Relaxed surfaces of PtZn7Be24Te32 (P-42m)

Miller indices refer to the conventional cell with roughly a = 11.6 Å, c = 11.5 Å. A slab's termination, or an adsorbate's site, needn't be the most stable one. Unless it was free, the lattice is the bulk crystal's, which may come from another functional.

A (101) slab (48 Be, 2 Pt, 64 Te and 14 Zn atoms), relaxed in r2SCAN with the first 64 atoms held:
128
Lattice="11.6159 0 0 0 16.275 0 0 0 28.6602" pbc="T T F"
Te 10.043 10.045 11.114
Te 4.293 1.955 11.245
Te 10.116 1.981 11.244
Be 5.818 3.901 11.245
Be 11.606 11.992 11.218
Be 11.606 3.977 11.302
Te 4.324 5.857 11.263
Pt 0 7.984 11.26
Zn 5.808 7.984 11.26
Te 4.324 10.112 11.257
Be 5.818 12.068 11.276
Te 4.293 14.014 11.275
Te 10.116 13.987 11.277
Zn 0 16.122 11.26
Zn 5.808 16.122 11.26
Te 10.043 5.924 11.407
Te 7.293 3.849 13.218
Te 1.521 3.856 13.227
Be 2.889 9.923 13.249
Be 8.726 9.936 13.235
Te 1.484 11.962 13.194
Te 7.343 12.009 13.219
Be 2.904 1.821 13.286
Be 8.712 1.835 13.272
Be 2.975 5.839 13.322
Te 1.573 7.799 13.318
Be 2.878 14.015 13.296
Be 8.738 14.047 13.329
Be 8.641 5.883 13.366
Te 7.292 7.941 13.388
Te 1.5 16.065 13.394
Te 7.323 16.067 13.368
Te 4.323 1.729 15.298
Te 10.095 1.738 15.305
Zn 0 3.839 15.328
Zn 5.808 3.839 15.328
Be 0.01 7.867 15.266
Be 5.798 7.923 15.344
Te 10.132 9.843 15.274
Te 4.273 9.867 15.321
Zn 0 11.977 15.328
Zn 5.808 11.977 15.328
Te 4.273 14.086 15.336
Be 5.798 16.03 15.313
Te 4.323 5.949 15.359
Te 10.095 5.94 15.351
Te 10.132 14.11 15.383
Be 0.01 16.086 15.391
Be 2.975 1.839 17.335
Be 8.641 1.795 17.291
Te 1.5 7.888 17.263
Te 7.323 7.886 17.289
Be 8.738 9.907 17.328
Te 7.292 16.012 17.269
Te 1.573 16.154 17.339
Te 1.521 3.823 17.43
Te 7.293 3.83 17.439
Be 8.712 5.844 17.385
Be 2.904 5.857 17.371
Be 2.878 9.938 17.36
Te 7.343 11.945 17.438
Be 2.889 14.031 17.408
Be 8.726 14.017 17.421
Te 1.484 11.991 17.462
Te 4.224 9.986 6.996
Te 4.185 1.848 7.089
Te 10.009 1.83 7.057
Te 4.128 6.141 7.096
Te 10.027 9.944 7.062
Te 4.165 14.292 7.061
Te 9.992 14.261 7.08
Te 10.062 6.18 7.201
Zn 5.414 12.147 7.585
Zn 11.218 12.106 7.628
Zn 5.397 4.009 7.665
Zn 11.219 3.977 7.675
Be 5.393 8.049 7.698
Be 5.405 16.194 7.727
Be 11.217 16.179 7.722
Be 11.242 8.105 7.963
Te 7.3 8.033 9.12
Be 3.029 10.14 9.132
Be 8.669 10.09 9.088
Te 1.519 16.177 9.147
Te 7.332 16.167 9.139
Be 8.744 1.924 9.16
Be 2.91 1.95 9.188
Be 2.925 6.038 9.243
Te 1.644 8.167 9.248
Be 2.927 14.141 9.181
Be 8.736 14.125 9.188
Te 1.524 3.998 9.344
Te 7.364 3.968 9.304
Be 8.747 6.034 9.252
Te 1.55 12.107 9.279
Te 7.308 12.121 9.286
Te 10.25 1.806 19.24
Te 10.133 9.988 19.34
Te 4.29 1.842 19.377
Be 0.02 3.826 19.413
Te 4.331 5.751 19.393
Te 10.142 5.774 19.356
Te 4.325 9.969 19.365
Be 5.835 11.925 19.433
Be 11.568 11.991 19.437
Te 4.32 13.886 19.399
Te 10.26 14.05 19.379
Be 5.797 3.771 19.45
Zn 0.075 7.887 19.501
Zn 5.887 7.864 19.52
Zn 5.859 16.032 19.515
Pt 0.578 0.075 19.774
Be 2.134 1.624 20.573
Be 8.45 1.689 20.858
Be 2.494 5.73 20.926
Be 8.354 5.789 20.922
Be 2.509 9.863 20.915
Be 8.337 9.908 20.909
Be 2.473 13.787 20.94
Be 8.416 13.925 20.865
Te 7.26 3.72 21.44
Te 1.288 3.744 21.472
Te 1.286 11.828 21.514
Te 7.194 11.935 21.483
Te 7.415 15.974 21.635
Te 1.551 7.808 21.67
Te 7.383 7.845 21.684
Te 1.891 15.874 21.934

A (101) slab (48 Be, 2 Pt, 64 Te and 14 Zn atoms), relaxed in r2SCAN with the first 64 atoms held:
128
Lattice="11.6159 0 0 0 16.275 0 0 0 28.7445" pbc="T T F"
Te 4.323 1.729 11.314
Te 10.095 1.738 11.322
Zn 0 3.839 11.345
Zn 5.808 3.839 11.345
Be 0.01 7.867 11.282
Te 10.132 9.843 11.29
Te 4.273 9.867 11.337
Zn 0 11.977 11.345
Zn 5.808 11.977 11.345
Be 5.798 16.03 11.329
Te 4.323 5.949 11.375
Te 10.095 5.94 11.367
Be 5.798 7.923 11.36
Te 4.273 14.086 11.352
Te 10.132 14.11 11.399
Be 0.01 16.086 11.407
Be 8.641 1.795 13.307
Te 1.5 7.888 13.279
Te 7.323 7.886 13.305
Be 8.738 9.907 13.344
Te 7.292 16.012 13.285
Be 2.975 1.839 13.351
Te 1.521 3.823 13.446
Be 8.712 5.844 13.401
Be 2.904 5.857 13.387
Be 2.878 9.938 13.377
Be 2.889 14.031 13.424
Be 8.726 14.017 13.437
Te 1.573 16.154 13.355
Te 7.293 3.83 13.455
Te 7.343 11.945 13.454
Te 1.484 11.991 13.478
Te 10.043 1.755 15.266
Te 4.324 1.822 15.409
Be 11.606 3.701 15.371
Be 5.818 3.778 15.428
Te 4.293 5.723 15.428
Te 10.116 5.697 15.429
Zn 0 7.831 15.413
Zn 5.808 7.831 15.413
Te 4.293 9.94 15.397
Te 10.116 9.966 15.396
Be 5.818 11.885 15.397
Te 4.324 13.841 15.416
Pt 0 15.969 15.413
Zn 5.808 15.969 15.413
Be 11.606 11.962 15.455
Te 10.043 13.908 15.559
Te 1.484 3.671 17.347
Be 2.889 1.632 17.401
Be 8.726 1.646 17.388
Te 7.343 3.718 17.371
Be 2.878 5.725 17.449
Be 2.904 9.805 17.438
Be 8.712 9.819 17.424
Te 1.521 11.84 17.379
Te 7.293 11.833 17.37
Be 8.738 5.756 17.481
Te 1.5 7.775 17.546
Te 7.323 7.777 17.52
Be 2.975 13.824 17.474
Be 8.641 13.868 17.518
Te 1.573 15.784 17.47
Te 7.292 15.926 17.54
Te 9.731 10.182 6.954
Te 4.209 1.912 7.146
Te 4.206 5.741 7.132
Te 4.19 10.052 7.149
Te 10.053 2.089 7.156
Te 4.166 13.888 7.163
Te 9.981 13.976 7.178
Te 10.261 6.047 7.339
Zn 5.412 7.898 7.716
Be 11.153 11.97 7.731
Zn 5.417 16.026 7.716
Zn 11.217 16.148 7.731
Be 5.437 3.838 7.788
Pt 11.296 8.34 7.769
Be 5.401 11.979 7.824
Be 11.331 3.978 7.881
Be 8.751 1.861 9.237
Te 7.362 3.899 9.199
Be 2.892 9.884 9.223
Be 8.735 9.97 9.199
Te 1.464 11.927 9.178
Te 7.321 12.021 9.245
Be 2.956 1.76 9.253
Te 1.6 3.803 9.275
Be 3.006 5.811 9.27
Be 8.766 5.951 9.295
Be 2.893 13.974 9.258
Be 8.746 14.053 9.304
Te 1.538 7.755 9.38
Te 7.331 7.945 9.393
Te 1.526 16.036 9.418
Te 7.355 16.083 9.374
Te 4.316 1.583 19.432
Te 10.161 1.566 19.388
Be 0.017 15.859 19.448
Te 4.329 5.793 19.453
Te 10.155 5.806 19.482
Be 0.013 7.776 19.543
Be 5.819 7.762 19.518
Te 4.329 9.72 19.458
Te 10.137 9.731 19.451
Te 4.372 13.921 19.492
Te 10.126 13.925 19.484
Be 5.816 15.912 19.539
Zn 0.081 3.682 19.586
Zn 5.89 3.683 19.59
Zn 0.087 11.831 19.607
Zn 5.909 11.806 19.625
Be 2.518 1.637 20.993
Be 8.366 1.619 20.973
Be 8.334 5.75 21.02
Be 2.527 5.752 21.019
Be 2.532 9.767 21.027
Be 8.341 9.765 21.024
Be 2.535 13.881 21.01
Be 8.334 13.888 21.05
Te 1.337 15.896 21.537
Te 1.352 7.762 21.614
Te 7.151 7.756 21.595
Te 7.167 15.912 21.603
Te 1.558 3.688 21.765
Te 7.392 3.671 21.75
Te 1.57 11.829 21.781
Te 7.385 11.818 21.801

A (110) slab (48 Be, 2 Pt, 64 Te and 14 Zn atoms), relaxed in r2SCAN with the first 64 atoms held:
128
Lattice="11.3994 0 0 0 16.4273 0 0 0 28.9055" pbc="T T F"
Pt 0 0 11.337
Zn 5.7 0 11.337
Te 4.166 2.099 11.337
Te 10.061 2.225 11.337
Be 5.677 4.07 11.337
Be 0.031 4.207 11.337
Te 4.234 6.071 11.337
Te 9.9 6.114 11.337
Zn 0 8.214 11.337
Zn 5.7 8.214 11.337
Te 9.9 10.314 11.337
Te 4.234 10.357 11.337
Be 0.031 12.22 11.337
Be 5.677 12.357 11.337
Te 10.061 14.202 11.337
Te 4.166 14.328 11.337
Te 1.488 4.133 13.319
Te 7.183 4.082 13.297
Te 1.488 12.294 13.319
Te 7.183 12.345 13.297
Te 7.233 0 13.436
Be 2.777 2.036 13.387
Be 8.623 2.05 13.373
Be 2.872 6.167 13.397
Be 8.528 6.153 13.384
Te 1.5 8.214 13.437
Be 2.872 10.26 13.397
Be 8.528 10.274 13.384
Be 2.777 14.391 13.387
Be 8.623 14.377 13.373
Te 7.166 8.214 13.48
Te 1.339 0 13.562
Be 11.368 8.214 15.344
Be 5.722 0 15.407
Te 4.216 1.961 15.419
Zn 0 4.107 15.444
Zn 5.7 4.107 15.444
Te 9.911 6.231 15.417
Te 9.911 10.196 15.417
Zn 0 12.32 15.444
Zn 5.7 12.32 15.444
Te 4.216 14.467 15.419
Be 11.368 0 15.544
Te 9.911 1.982 15.47
Te 4.216 6.253 15.468
Be 5.722 8.214 15.48
Te 4.216 10.174 15.468
Te 9.911 14.445 15.47
Te 1.339 8.214 17.326
Te 7.166 0 17.407
Te 1.5 0 17.45
Be 2.872 2.047 17.49
Be 8.528 2.06 17.504
Be 2.777 6.177 17.501
Be 8.623 6.164 17.514
Te 7.233 8.214 17.452
Be 2.777 10.25 17.501
Be 8.623 10.264 17.514
Be 2.872 14.38 17.49
Be 8.528 14.367 17.504
Te 1.488 4.081 17.568
Te 7.183 4.131 17.59
Te 1.488 12.347 17.568
Te 7.183 12.296 17.59
Te 9.755 1.969 7.067
Te 4.126 6.271 7.11
Te 9.791 6.282 7.113
Te 9.791 10.145 7.113
Te 4.126 10.156 7.11
Te 9.755 14.459 7.067
Te 4.103 1.915 7.154
Te 4.103 14.513 7.154
Be 10.92 0 7.671
Zn 5.308 4.091 7.699
Zn 10.999 4.109 7.658
Zn 5.308 12.336 7.699
Zn 10.999 12.319 7.658
Be 5.34 0 7.82
Be 5.321 8.214 7.753
Be 11.002 8.214 7.765
Te 1.377 0 9.1
Te 7.255 0 9.247
Be 2.81 2.039 9.25
Be 8.644 2.06 9.245
Be 2.892 6.162 9.233
Be 8.569 6.159 9.241
Te 1.504 8.214 9.205
Te 7.194 8.214 9.212
Be 2.892 10.265 9.233
Be 8.569 10.268 9.241
Be 2.81 14.389 9.25
Be 8.644 14.368 9.245
Te 1.506 4.129 9.353
Te 7.219 4.089 9.396
Te 1.506 12.298 9.353
Te 7.219 12.338 9.396
Te 4.252 2.142 19.519
Te 9.933 2.109 19.492
Te 4.16 6.119 19.517
Te 10.129 6.15 19.465
Te 4.16 10.308 19.517
Te 10.129 10.277 19.465
Te 4.252 14.285 19.519
Te 9.933 14.318 19.492
Be 11.397 4.074 19.564
Be 5.673 4.157 19.585
Zn 5.738 8.214 19.649
Be 5.673 12.27 19.585
Be 11.397 12.353 19.564
Zn 0.079 0 19.685
Zn 5.767 0 19.662
Pt 0.527 8.214 19.883
Be 2.12 6.247 20.853
Be 2.12 10.18 20.853
Be 8.293 6.181 21.02
Be 8.293 10.246 21.02
Be 2.444 2.101 21.087
Be 8.163 2.082 21.08
Be 2.444 14.326 21.087
Be 8.163 14.345 21.08
Te 1.247 4.105 21.642
Te 7.078 4.167 21.612
Te 1.247 12.322 21.642
Te 7.078 12.26 21.612
Te 7.221 0 21.849
Te 7.291 8.214 21.784
Te 1.536 0 21.86
Te 1.726 8.214 22.157
